Relaxed structures from a DFT study of Al on Os's site paired with one Os vacancy in Os2Al3 (I4/mmm)

They can include metastable forms and reference structures, such as a clean host or a free molecule. Learned potentials proposed many of the starting structures, and made any amorphous part.

A periodic cell (Al76Os48), relaxed in r2SCAN:
124
Lattice="7.7646 -7.7646 7.086 7.7646 7.7646 7.086 -7.7646 7.7646 7.086" pbc="T T T"
Os 1.542 -1.536 1.547
Os 1.407 1.586 1.522
Al 0.058 -0.053 2.859
Al -4.59 4.624 4.233
Al 4.629 -1.523 4.288
Al 1.482 1.642 4.296
Al 4.656 1.573 4.308
Al 1.504 4.621 4.297
Al 4.661 4.638 4.305
Al -1.557 1.635 4.407
Al -1.561 4.596 4.455
Os 3.077 0.033 5.542
Os 3.104 -3.103 5.573
Os -0.009 0.031 5.552
Os 3.088 3.108 5.571
Os -3.109 6.121 5.648
Os 6.227 -6.218 5.725
Os -0.012 3.111 5.727
Al 4.637 -4.594 7.034
Al 4.61 -1.505 7.019
Al -7.622 7.64 7.004
Al 4.526 7.659 7.016
Al 1.547 -1.542 7.078
Al 1.586 1.509 7.124
Al 4.636 1.543 7.075
Al 1.571 4.69 7.117
Al 4.645 4.677 7.08
Al 1.541 7.746 7.074
Al -4.677 7.763 7.089
Al -1.541 7.752 7.091
Al -1.464 4.755 7.206
Al 6.264 9.192 8.395
Os 9.292 -3.11 8.573
Os 3.149 -0.065 8.618
Os 6.206 -0.032 8.569
Os 9.295 -0.022 8.63
Os 3.116 3.102 8.595
Os 6.217 3.132 8.573
Os 9.303 3.11 8.613
Os -3.118 6.22 8.638
Os 0.021 6.236 8.648
Os 3.107 6.223 8.609
Os 6.201 6.346 8.61
Os -3.126 9.316 8.581
Os -0.003 9.312 8.583
Os 3.136 9.377 8.568
Os 0.005 3.095 8.655
Al 7.59 -4.503 9.739
Al 4.828 -1.78 9.71
Os 4.98 -4.61 9.845
Al 7.712 -1.604 9.8
Al 4.682 1.548 9.842
Al 4.677 4.675 9.845
Al 1.601 1.519 9.881
Al 7.73 1.543 9.866
Al -1.553 4.666 9.894
Al 1.57 4.657 9.885
Al 7.733 4.68 9.87
Al -4.695 7.816 9.874
Al -1.559 7.783 9.872
Al 1.589 7.813 9.861
Al 4.607 7.795 9.891
Al 3.194 -0.078 11.348
Al 3.183 9.409 11.322
Al 6.175 -0.065 11.383
Al 9.284 -0.025 11.37
Al 12.421 0.002 11.399
Al 0.015 3.075 11.377
Al 3.138 3.101 11.38
Al 6.198 3.109 11.395
Al 9.299 3.101 11.385
Al 12.425 3.076 11.44
Al 3.126 6.221 11.389
Al 6.178 6.247 11.414
Al 9.333 6.194 11.408
Al 0.035 6.255 11.369
Al 0.001 9.332 11.401
Al 0 12.406 11.398
Os 1.605 -1.594 12.605
Os 10.842 -1.583 12.615
Os 1.59 1.525 12.627
Os 7.744 1.532 12.632
Os -1.535 4.681 12.637
Os 1.574 4.677 12.617
Os 7.751 4.671 12.643
Os -1.549 7.762 12.65
Os 1.594 7.804 12.618
Os 1.645 10.873 12.644
Os 7.748 -1.582 12.661
Os 4.664 1.525 12.652
Os 10.851 1.539 12.665
Os 4.66 4.671 12.665
Os 4.645 7.845 12.681
Os -1.543 10.872 12.675
Al 4.599 10.881 12.967
Al 0.138 3.164 14.043
Al 9.271 3.098 14.136
Al 0.056 6.26 14.134
Al 3.098 3.095 14.154
Al 6.218 3.1 14.157
Al 3.089 6.224 14.172
Al 6.224 6.223 14.176
Al 0.024 9.305 14.165
Al 0.017 12.441 14.169
Al 2.995 9.224 14.252
Al 6.295 9.216 14.261
Al 2.994 12.512 14.256
Os 4.657 10.867 15.618
Os 10.872 4.573 15.654
Os 4.658 4.659 15.667
Os 7.761 4.658 15.672
Os 7.787 7.741 15.721
Os 4.655 7.759 15.701
Al 3.091 3.106 16.921
Al 6.209 3.103 16.926
Al 9.282 3.101 16.933
Al 9.337 6.171 16.944
Al 6.207 9.303 16.938
Al 3.098 6.187 16.96
Al 6.208 6.197 16.956
Al 3.095 9.313 16.963
Al 3.111 12.405 16.967
Al 7.776 7.751 18.471
Os 6.216 6.212 19.746

A periodic cell (Al76Os48), relaxed in r2SCAN:
124
Lattice="7.7646 -7.7646 7.086 7.7646 7.7646 7.086 -7.7646 7.7646 7.086" pbc="T T T"
Os -1.491 1.621 1.478
Os 1.507 1.596 1.517
Al -0.021 0.032 2.757
Al 1.58 1.535 4.203
Al -1.486 1.673 4.219
Al -1.485 4.538 4.218
Al 1.537 -1.53 4.301
Al 4.655 -1.544 4.302
Al 4.643 1.574 4.32
Al 4.643 4.637 4.32
Os -3.08 6.081 5.549
Os 3.095 -3.093 5.565
Os 3.098 0.006 5.555
Os -0.005 0.126 5.551
Os 2.977 3.106 5.564
Al 0.183 3.106 5.859
Al 4.687 -1.575 7.09
Al 1.555 -1.538 7.079
Al 4.652 1.536 7.095
Al 7.765 1.537 7.097
Al 4.652 4.675 7.095
Al 7.764 4.675 7.097
Al -1.552 7.75 7.089
Al 1.555 7.749 7.079
Al -4.685 7.78 7.102
Al 1.686 1.412 7.174
Al -4.776 4.783 7.155
Al -1.554 4.791 7.188
Al 1.686 4.798 7.175
Os 0.023 3.105 8.485
Os 6.274 -3.174 8.564
Os 9.272 -3.15 8.602
Os 0.006 -0.008 8.614
Os 3.145 -0.039 8.639
Os 6.215 -0.013 8.611
Os 9.291 -0.021 8.63
Os 3.117 3.105 8.604
Os 6.215 3.105 8.597
Os 9.311 3.106 8.598
Os -3.117 6.226 8.611
Os 0.007 6.218 8.614
Os 3.145 6.249 8.639
Os 6.214 6.224 8.612
Os 9.29 6.232 8.63
Os -3.102 9.321 8.594
Os 0 9.319 8.594
Os 3.1 9.315 8.598
Al 4.663 -4.659 9.726
Al 7.745 -1.585 9.843
Al -4.66 7.78 9.843
Al 4.72 -1.62 9.851
Al 1.569 1.547 9.881
Al 4.678 1.549 9.876
Al 7.751 1.55 9.878
Al -1.556 1.577 9.859
Al -1.556 4.633 9.859
Al 1.569 4.663 9.881
Al 4.677 4.662 9.876
Al 7.751 4.661 9.879
Al -1.554 7.785 9.874
Al 1.528 7.755 9.857
Al 4.721 7.831 9.851
Al 9.345 -3.089 11.289
Al 3.041 9.26 11.33
Al 3.146 -0.039 11.389
Al 6.213 -0.036 11.41
Al 9.302 -0.023 11.387
Al 12.42 -0.01 11.388
Al 0.016 3.105 11.417
Al 3.123 3.105 11.398
Al 6.21 3.105 11.417
Al 9.311 3.106 11.4
Al 12.406 3.106 11.415
Al -0.012 6.207 11.391
Al 3.146 6.249 11.389
Al 6.213 6.247 11.41
Al 0.004 9.332 11.411
Al 0.004 12.408 11.411
Os 7.76 -1.68 12.636
Os 10.863 -1.56 12.641
Os 1.576 1.536 12.636
Os -1.561 4.659 12.635
Os 1.576 4.675 12.635
Os 4.684 7.894 12.636
Os 1.553 -1.546 12.655
Os 4.664 1.529 12.668
Os 7.762 1.531 12.661
Os 10.86 1.54 12.651
Os 4.664 4.682 12.668
Os 7.762 4.68 12.661
Os -1.558 7.775 12.659
Os 1.553 7.756 12.655
Os -1.56 10.87 12.682
Os 1.639 10.87 12.658
Al 4.5 10.871 12.843
Al 12.392 3.106 14.129
Al 12.452 0.022 14.177
Al 0.035 3.106 14.153
Al 3.111 3.105 14.161
Al 6.215 3.105 14.176
Al 9.318 3.106 14.164
Al -0.003 6.22 14.156
Al 3.08 6.195 14.188
Al 6.212 6.225 14.175
Al 2.988 9.192 14.241
Al 6.211 9.185 14.275
Os 4.644 10.87 15.555
Os 4.662 4.654 15.68
Os 7.764 4.656 15.68
Os 10.865 4.66 15.684
Os 4.648 7.75 15.696
Al 3.097 3.105 16.909
Al 6.211 3.105 16.948
Al 9.31 3.106 16.93
Al 3.105 6.195 16.929
Al 9.292 6.22 16.943
Al 6.21 6.19 16.96
Al 3.098 9.317 16.953
Al 3.098 12.423 16.953
Al 10.805 4.716 18.416
Al 7.752 7.769 18.477
Os 6.206 6.201 19.745
Os 6.204 9.317 19.722
Al 7.761 7.755 21.242

A periodic cell (Al76Os48), relaxed in r2SCAN:
124
Lattice="7.7646 -7.7646 7.086 7.7646 7.7646 7.086 -7.7646 7.7646 7.086" pbc="T T T"
Os 1.58 1.519 1.478
Os 1.489 -1.484 1.565
Al -0.132 0.154 2.799
Os -1.785 2.009 4.063
Al 1.632 1.458 4.249
Al -1.648 4.561 4.202
Al 4.685 -1.552 4.297
Al 1.47 -1.469 4.289
Al 4.664 1.563 4.327
Al 4.653 4.643 4.315
Os -0.093 0.165 5.524
Os -0.033 6.07 5.54
Os 3.109 -0.015 5.569
Os 3.007 3.095 5.552
Os -3.12 6.076 5.556
Os 6.185 -6.182 5.676
Al 0.064 3.064 5.689
Al 4.594 7.679 7.048
Al 4.651 -1.567 7.076
Al 7.761 -1.578 7.083
Al 1.553 -1.542 7.096
Al 1.651 1.439 7.137
Al 4.645 1.54 7.092
Al 4.643 4.67 7.091
Al 1.651 4.765 7.144
Al -4.643 7.729 7.066
Al -1.548 7.739 7.085
Al 1.593 7.779 7.107
Al -1.539 4.814 7.198
Os 0.004 3.109 8.453
Os 6.15 -3.291 8.616
Os 9.313 -3.119 8.611
Os 3.123 -0.008 8.623
Os 6.206 -0.038 8.594
Os 9.276 -0.038 8.629
Os 3.107 3.109 8.594
Os 6.21 3.097 8.591
Os 9.302 3.102 8.606
Os -3.105 6.22 8.619
Os 0.031 6.242 8.617
Os 3.142 6.239 8.638
Os 6.224 6.24 8.606
Os -3.085 9.318 8.588
Os 0.025 9.324 8.591
Os 3.269 9.38 8.632
Al 7.847 -4.72 9.778
Al 4.658 -1.591 9.826
Al -1.565 1.588 9.822
Al 7.701 -1.626 9.85
Al 4.673 1.546 9.869
Al 7.737 1.537 9.87
Al 1.546 1.559 9.86
Al -1.535 4.641 9.86
Al 7.752 4.65 9.867
Al 1.557 4.654 9.869
Al 4.676 4.652 9.873
Al 4.709 7.734 9.911
Al -4.613 7.752 9.855
Al -1.537 7.791 9.875
Al 1.599 7.815 9.87
Al 9.382 -3.046 11.328
Al 3.204 9.366 11.313
Al 3.118 -0.014 11.38
Al 6.199 -0.048 11.411
Al 9.276 -0.032 11.389
Al 12.438 0.013 11.4
Al 0.003 3.099 11.428
Al 3.114 3.1 11.394
Al 6.216 3.099 11.418
Al 9.293 3.091 11.386
Al 12.4 3.122 11.403
Al 0.017 6.235 11.386
Al 3.13 6.223 11.399
Al 6.237 6.198 11.407
Al 0.024 9.345 11.413
Al 0.011 12.401 11.4
Os 10.854 -1.556 12.644
Os 10.853 1.548 12.648
Os 1.569 4.676 12.64
Os 10.814 4.708 12.59
Os 1.6 7.792 12.627
Os 4.732 7.826 12.641
Os 1.554 1.549 12.658
Os 4.661 1.529 12.665
Os 7.759 1.524 12.675
Os -1.548 4.661 12.655
Os 4.664 4.665 12.665
Os 7.771 4.681 12.668
Os -1.54 7.773 12.668
Os -1.551 10.874 12.687
Os 1.685 10.878 12.652
Al 4.495 10.961 12.908
Al 0.103 3.16 14.122
Al 12.244 3.266 14.067
Al 3.115 3.121 14.162
Al 6.215 3.118 14.178
Al 9.32 3.111 14.165
Al 3.105 6.219 14.168
Al 6.21 6.206 14.183
Al 3.003 9.19 14.242
Al 6.171 9.231 14.247
Al 0.019 9.301 14.172
Al 0.02 12.434 14.172
Al 2.95 12.577 14.266
Al 13.702 1.802 15.581
Os 4.633 10.887 15.565
Os 4.653 4.654 15.696
Os 7.755 4.655 15.687
Os 10.85 4.666 15.674
Os 4.648 7.756 15.691
Os 7.755 7.771 15.678
Al 3.112 3.088 16.933
Al 6.218 3.102 16.949
Al 9.34 3.1 16.916
Al 3.127 6.226 16.944
Al 9.284 6.231 16.935
Al 6.213 6.201 16.962
Al 3.094 9.311 16.958
Al 3.069 12.448 16.967
Al 10.821 4.692 18.356
Al 7.735 7.791 18.488
Os 9.311 6.217 19.716
Os 6.208 6.209 19.752
Al 7.783 7.739 21.231

A periodic cell (Al76Os48), relaxed in r2SCAN:
124
Lattice="7.7646 -7.7646 7.086 7.7646 7.7646 7.086 -7.7646 7.7646 7.086" pbc="T T T"
Os 1.498 1.554 1.546
Al -2.915 2.973 2.753
Al -0.192 2.971 2.753
Al 1.615 1.467 4.248
Al 4.648 -4.649 4.307
Al 4.681 -1.572 4.294
Al 4.645 1.584 4.304
Os -1.549 4.483 4.331
Al -4.538 4.639 4.292
Al 1.432 4.638 4.292
Al 4.638 4.631 4.327
Os 3.111 0 5.545
Os 3.101 -3.097 5.561
Os -0.019 0.106 5.589
Os 2.987 3.11 5.559
Al -0.067 2.849 5.658
Al 4.585 -1.454 7.023
Al -7.683 7.702 7.039
Al 4.577 7.701 7.038
Al 1.562 -1.532 7.079
Al 1.672 1.424 7.15
Al 4.644 1.545 7.082
Al -4.73 4.744 7.133
Al -1.552 4.732 7.128
Al 1.625 4.744 7.133
Al 4.638 4.681 7.09
Al -4.686 7.783 7.102
Al 1.58 7.784 7.103
Al 6.212 -3.078 8.355
Os 0.014 3.078 8.449
Os 3.26 -3.131 8.615
Os 9.163 -3.131 8.615
Os 3.148 -0.038 8.644
Os 6.212 -0.04 8.601
Os 9.276 -0.038 8.644
Os 3.113 3.109 8.595
Os 6.212 3.115 8.577
Os 9.311 3.109 8.595
Os -3.111 6.219 8.582
Os 0.005 6.219 8.582
Os 3.139 6.236 8.643
Os 9.285 6.236 8.643
Os 6.212 6.252 8.595
Os -3.122 9.339 8.619
Os 0.016 9.339 8.62
Os 3.161 9.319 8.632
Al -1.553 4.625 9.786
Al 1.609 -1.61 9.885
Al 4.724 -1.55 9.92
Al 10.814 -1.61 9.885
Al 7.7 -1.549 9.919
Al -1.553 1.557 9.873
Al 1.571 1.555 9.869
Al 4.674 1.574 9.856
Al 7.749 1.575 9.856
Al -4.662 4.664 9.854
Al 1.556 4.663 9.854
Al 4.688 4.672 9.867
Al 7.736 4.672 9.867
Al -4.636 7.747 9.854
Al 1.531 7.747 9.854
Al -1.553 7.78 9.871
Al 4.777 7.852 9.913
Al 7.647 7.852 9.912
Al 3.044 9.232 11.334
Al 3.138 0 11.39
Al 9.285 0.001 11.39
Al 12.411 -0.028 11.364
Al 6.212 0.074 11.418
Al 0.011 3.116 11.393
Al 3.12 3.123 11.388
Al 6.212 3.122 11.425
Al 9.303 3.123 11.388
Al -0.022 6.192 11.38
Al 3.147 6.242 11.383
Al 9.276 6.242 11.383
Al 0.014 9.348 11.389
Al 0.02 12.396 11.413
Al 6.212 6.241 11.454
Os 1.604 -1.575 12.63
Os 10.818 -1.575 12.63
Os 1.573 1.539 12.616
Os 10.851 1.539 12.616
Os -1.553 1.556 12.592
Os 1.558 4.668 12.647
Os -1.553 7.771 12.644
Os 1.549 7.764 12.631
Os 1.671 10.875 12.645
Os 4.718 -1.524 12.684
Os 7.705 -1.522 12.684
Os 4.651 1.571 12.682
Os 7.773 1.572 12.682
Os -1.553 4.647 12.746
Os 4.653 4.673 12.684
Os 7.771 4.673 12.684
Os 4.678 7.87 12.675
Al 4.728 10.616 12.743
Os -1.553 10.866 12.683
Al 0.115 3.033 14.08
Al 12.308 3.033 14.081
Al 0.074 6.311 14.109
Al 6.212 0.06 14.208
Al 3.074 3.1 14.18
Al 6.212 3.109 14.188
Al 9.349 3.1 14.18
Al 3.097 6.233 14.165
Al 6.212 6.206 14.196
Al 2.988 9.189 14.235
Al 0.015 9.309 14.168
Al 0.021 12.445 14.176
Al 6.212 9.086 14.331
Os 13.976 1.515 15.399
Os 4.645 10.843 15.535
Os 4.629 4.654 15.687
Os 7.794 4.655 15.687
Os 4.625 7.72 15.739
Os 7.799 7.72 15.739
Al 3.053 3.134 16.946
Al 9.37 3.134 16.946
Al 6.212 3.123 16.951
Al 6.212 6.168 16.975
Al 3.088 9.32 16.955
Al 7.777 7.737 18.45
Os 6.212 6.193 19.74

A periodic cell (Al76Os48), relaxed in r2SCAN:
124
Lattice="7.7646 -7.7646 7.086 7.7646 7.7646 7.086 -7.7646 7.7646 7.086" pbc="T T T"
Os 1.551 1.617 1.513
Os 1.498 -1.47 1.558
Al -0.158 0.159 2.676
Os -0.301 2.824 2.821
Al 4.629 -4.63 4.305
Al 4.667 -1.551 4.303
Al 1.483 -1.483 4.279
Al 1.581 1.524 4.254
Al 4.655 1.571 4.331
Al -1.501 4.609 4.267
Al 4.661 4.646 4.322
Os 3.089 0.004 5.555
Os 3.011 3.112 5.574
Os -3.09 6.074 5.554
Os 0.005 0.08 5.651
Al 0.181 3.092 5.798
Al 1.576 -1.563 7.102
Al 4.633 -1.539 7.063
Al 4.647 1.535 7.093
Al 4.639 4.675 7.086
Al -4.647 7.744 7.075
Al -1.553 7.745 7.092
Al 1.561 7.742 7.076
Al 1.688 1.436 7.179
Al -4.809 4.815 7.195
Al -1.538 4.791 7.197
Al 1.67 4.778 7.164
Os 6.289 -3.093 8.539
Os 0.011 3.103 8.5
Os 9.274 -3.15 8.611
Os 3.167 -3.147 8.626
Os 0.009 -0.006 8.643
Os 3.135 -0.031 8.64
Os 6.21 -0.017 8.589
Os 9.293 -0.018 8.627
Os 3.117 3.103 8.613
Os 6.208 3.101 8.588
Os 9.3 3.115 8.609
Os -3.117 6.222 8.617
Os 0.007 6.221 8.619
Os 3.133 6.235 8.629
Os 6.212 6.238 8.574
Os -3.106 9.317 8.579
Os -0.003 9.316 8.589
Os 3.124 9.311 8.565
Al 4.876 -4.851 9.579
Al 4.716 7.811 9.785
Al 4.703 -1.582 9.851
Al 7.764 -1.54 9.86
Al 4.68 1.545 9.876
Al 7.739 1.547 9.87
Al -1.563 1.57 9.878
Al 1.568 1.555 9.882
Al -1.551 4.644 9.865
Al 1.568 4.662 9.876
Al 4.685 4.667 9.874
Al 7.734 4.669 9.868
Al -4.636 7.778 9.86
Al -1.554 7.786 9.876
Al 1.54 7.766 9.858
Al 9.272 -3.156 11.27
Al 3.089 9.269 11.325
Al 0.013 -0.008 11.379
Al 3.128 -0.023 11.389
Al 6.212 -0.031 11.423
Al 9.306 -0.009 11.392
Al 12.4 -0.027 11.377
Al 0.026 3.117 11.418
Al 3.119 3.103 11.396
Al 6.215 3.107 11.413
Al 9.293 3.106 11.389
Al -0.007 6.207 11.389
Al 3.139 6.239 11.373
Al 6.223 6.265 11.408
Al 0.012 9.338 11.409
Al 0.009 12.399 11.401
Al 6.187 9.338 11.55
Os 1.568 -1.569 12.634
Os 10.845 -1.579 12.625
Os 10.866 1.55 12.643
Os 1.576 4.675 12.64
Os 10.834 4.688 12.626
Os 1.568 7.766 12.64
Os 7.771 -1.646 12.654
Os 1.562 1.541 12.676
Os 4.664 1.53 12.662
Os 7.76 1.538 12.67
Os -1.556 4.652 12.669
Os 4.666 4.684 12.653
Os 7.76 4.685 12.658
Os -1.55 7.774 12.653
Os 4.659 7.833 12.682
Os -1.548 10.871 12.689
Os 1.672 10.868 12.656
Al 4.447 10.924 12.956
Al 0.031 -0.03 14.117
Al 12.384 -0.041 14.131
Al 0.036 3.119 14.131
Al 12.358 3.153 14.069
Al 0.033 6.228 14.145
Al 3.117 3.13 14.156
Al 6.214 3.117 14.17
Al 9.318 3.125 14.158
Al 3.085 6.196 14.187
Al 6.212 6.207 14.194
Al 0.011 9.305 14.176
Al 0.018 12.436 14.173
Al 2.986 9.189 14.262
Al 6.193 9.196 14.313
Os 4.632 10.882 15.602
Os 4.663 4.656 15.681
Os 7.774 4.656 15.683
Os 4.641 7.75 15.715
Al 3.14 3.115 16.936
Al 6.215 3.101 16.941
Al 9.321 3.088 16.919
Al 3.086 6.178 16.949
Al 9.32 6.198 16.945
Al 6.213 6.192 16.969
Al 3.093 9.322 16.966
Al 3.067 12.453 16.969
Al 10.85 4.671 18.379
Os 6.214 6.213 19.743
Os 6.2 9.316 19.716

A periodic cell (Al76Os48), relaxed in r2SCAN:
124
Lattice="7.7646 -7.7646 7.086 7.7646 7.7646 7.086 -7.7646 7.7646 7.086" pbc="T T T"
Os 1.534 1.599 1.518
Os 1.519 -1.505 1.555
Al -0.055 0.1 2.852
Os -0.332 2.75 3.051
Al 1.671 1.563 4.25
Al 1.479 4.571 4.232
Al 4.664 -4.657 4.337
Al 4.673 -1.558 4.293
Al 1.512 -1.498 4.297
Al 4.67 1.57 4.314
Al 4.675 4.648 4.312
Al -1.487 4.674 4.288
Os 3.107 0.005 5.548
Os -0.055 0.217 5.505
Os 3.073 3.122 5.58
Al 0.003 2.907 5.684
Al 4.569 -4.553 7.024
Al 4.521 7.632 7
Al -7.638 7.676 7.017
Al 4.647 -1.552 7.072
Al 1.55 -1.521 7.071
Al 1.687 1.448 7.139
Al 4.652 1.538 7.085
Al 1.621 4.724 7.122
Al 4.655 4.689 7.092
Al -4.764 4.764 7.147
Al -4.658 7.75 7.076
Al -1.552 7.755 7.082
Al 1.572 7.758 7.083
Al -1.537 4.792 7.16
Os -0.004 3.085 8.456
Os 6.287 -3.154 8.586
Os 3.161 -3.141 8.642
Os 0.012 -0.01 8.603
Os 3.132 -0.029 8.622
Os 6.211 -0.013 8.585
Os 9.293 -0.027 8.627
Os 3.113 3.109 8.599
Os 6.209 3.126 8.58
Os 9.305 3.116 8.6
Os -3.112 6.213 8.599
Os 0.007 6.214 8.603
Os 3.12 6.224 8.633
Os 6.209 6.35 8.606
Os -3.099 9.318 8.57
Os 0.018 9.316 8.578
Os 3.215 9.311 8.614
Os 9.222 -3.205 8.661
Al 4.703 -1.576 9.85
Al -1.552 4.628 9.841
Al -4.632 7.766 9.842
Al 1.537 7.758 9.849
Al 4.778 -4.726 9.855
Al 7.763 -1.533 9.869
Al 1.56 1.559 9.862
Al 4.676 1.556 9.861
Al 7.744 1.56 9.861
Al 1.542 4.639 9.859
Al 4.685 4.683 9.867
Al 7.73 4.692 9.863
Al -1.549 7.779 9.859
Al 4.663 7.772 9.97
Al -0.002 0.017 11.386
Al 3.13 -0.011 11.374
Al 6.211 -0.008 11.408
Al 9.31 0.012 11.384
Al 12.41 -0.013 11.379
Al -0.009 3.086 11.428
Al 3.119 3.107 11.384
Al 6.213 3.12 11.403
Al 9.294 3.118 11.384
Al -0.017 6.197 11.382
Al 3.103 6.213 11.4
Al 6.203 6.267 11.439
Al 3.036 9.247 11.361
Al 0.005 9.333 11.399
Al 0.009 12.395 11.39
Os 1.577 -1.574 12.621
Os 4.674 -1.642 12.64
Os 10.823 -1.597 12.608
Os 1.563 4.662 12.644
Os 10.839 4.688 12.632
Os -1.556 7.769 12.648
Os 7.774 -1.585 12.659
Os 1.576 1.54 12.66
Os 4.665 1.541 12.655
Os 7.763 1.561 12.661
Os 10.863 1.559 12.652
Os -1.559 4.66 12.674
Os 4.659 4.671 12.661
Os 7.76 4.701 12.657
Os 1.528 7.751 12.651
Os 4.637 7.841 12.672
Os -1.542 10.873 12.682
Os 1.634 10.868 12.657
Os 13.967 1.54 12.784
Al 4.553 10.765 12.824
Al 0.081 3.152 14.114
Al 3.099 3.121 14.163
Al 6.216 3.12 14.162
Al 9.333 3.121 14.167
Al 0.015 6.205 14.163
Al 3.087 6.21 14.172
Al 6.215 6.228 14.176
Al 2.98 9.189 14.242
Al 0.005 9.304 14.172
Al 0.009 12.449 14.177
Al 6.153 9.131 14.277
Al 13.923 1.453 15.403
Os 4.644 10.867 15.555
Os 4.655 4.665 15.67
Os 7.78 4.658 15.67
Os 4.625 7.733 15.73
Al 3.154 3.123 16.926
Al 6.22 3.105 16.924
Al 9.328 3.086 16.923
Al 9.316 6.205 16.94
Al 6.199 9.329 16.912
Al 3.058 6.154 16.959
Al 6.224 6.196 16.957
Al 3.1 9.335 16.956
Al 3.094 12.43 16.955
Al 10.851 4.674 18.415
Os 6.22 6.207 19.736

A periodic cell (Al76Os48), relaxed in r2SCAN:
124
Lattice="7.7646 -7.7646 7.086 7.7646 7.7646 7.086 -7.7646 7.7646 7.086" pbc="T T T"
Os 1.503 -1.463 1.547
Os 1.556 1.624 1.502
Al -0.152 0.166 2.664
Os -0.297 2.831 2.81
Al 1.586 1.531 4.243
Al 4.634 -4.623 4.294
Al 1.489 -1.476 4.267
Al 4.672 -1.544 4.291
Al 4.66 1.579 4.319
Al -1.495 4.617 4.255
Al 4.667 4.653 4.31
Al -1.572 1.58 4.453
Os 3.075 -3.07 5.529
Os 3.095 0.011 5.543
Os 0.011 0.087 5.64
Os 3.017 3.119 5.562
Al 0.187 3.1 5.787
Al 1.581 -1.556 7.091
Al 4.639 -1.531 7.052
Al 4.652 1.542 7.082
Al 4.644 4.682 7.075
Al -1.547 7.752 7.08
Al 1.694 1.443 7.167
Al -4.803 4.823 7.183
Al -1.533 4.798 7.186
Al 1.675 4.785 7.152
Os 6.294 -3.086 8.528
Os 0.016 3.11 8.488
Os 3.173 -3.14 8.614
Os 9.279 -3.144 8.599
Os 0.015 0.001 8.632
Os 3.141 -0.024 8.629
Os 6.215 -0.009 8.577
Os 9.299 -0.011 8.616
Os 3.123 3.11 8.601
Os 6.214 3.108 8.576
Os 9.305 3.122 8.597
Os -3.112 6.229 8.605
Os 0.013 6.228 8.608
Os 3.139 6.242 8.618
Os 6.218 6.246 8.563
Os -3.1 9.324 8.568
Os 0.003 9.323 8.577
Os 3.129 9.318 8.553
Al 4.881 -4.844 9.568
Al 1.561 -1.56 9.847
Al 4.708 -1.574 9.84
Al 7.769 -1.532 9.848
Al -4.631 7.785 9.849
Al 1.545 7.773 9.847
Al 4.721 7.818 9.774
Al -1.558 1.577 9.866
Al 1.573 1.561 9.871
Al 4.686 1.552 9.865
Al 7.745 1.554 9.859
Al -4.692 4.696 9.872
Al -1.546 4.651 9.854
Al 1.573 4.668 9.864
Al 4.69 4.674 9.862
Al 7.74 4.676 9.857
Al -1.548 7.793 9.865
Al 3.091 -3.087 11.282
Al 9.277 -3.149 11.258
Al 3.094 9.276 11.313
Al 0.019 -0.001 11.368
Al 3.134 -0.016 11.378
Al 6.218 -0.024 11.411
Al 9.312 -0.002 11.381
Al 12.405 -0.021 11.365
Al 0.031 3.124 11.406
Al 3.125 3.11 11.384
Al 6.22 3.114 11.402
Al 9.299 3.113 11.378
Al -0.001 6.213 11.377
Al 3.144 6.246 11.362
Al 6.229 6.272 11.396
Al 0.017 9.345 11.397
Al 0.015 12.406 11.39
Os 4.68 -1.684 12.629
Os 1.574 -1.562 12.623
Os 7.776 -1.639 12.643
Os 10.85 -1.573 12.614
Os -1.56 1.558 12.618
Os 10.871 1.557 12.631
Os 1.581 4.681 12.629
Os 4.671 4.691 12.641
Os 7.766 4.692 12.646
Os -1.545 7.781 12.642
Os 1.573 7.773 12.628
Os 1.678 10.875 12.645
Os 1.568 1.548 12.665
Os 4.669 1.538 12.65
Os 7.766 1.545 12.658
Os -1.551 4.659 12.657
Os 4.664 7.841 12.67
Os -1.542 10.878 12.677
Al 4.452 10.93 12.944
Al 0.037 -0.023 14.105
Al 3.122 -0.013 14.149
Al 12.389 -0.034 14.12
Al 0.041 3.125 14.12
Al 3.123 3.137 14.145
Al 9.323 3.132 14.146
Al 12.363 3.16 14.058
Al 0.038 6.236 14.133
Al 9.331 -0.015 14.151
Al 6.219 3.123 14.158
Al 3.091 6.203 14.176
Al 6.217 6.215 14.183
Al 0.016 9.312 14.164
Al 0.024 12.443 14.161
Al 2.992 9.196 14.25
Al 6.199 9.202 14.302
Os 4.638 10.889 15.591
Os 4.669 4.663 15.669
Os 7.78 4.663 15.671
Os 4.646 7.757 15.703
Al 3.145 3.122 16.924
Al 6.22 3.108 16.93
Al 9.327 3.095 16.907
Al 3.092 6.185 16.937
Al 6.218 6.199 16.957
Al 3.099 9.329 16.954
Os 6.219 6.22 19.731
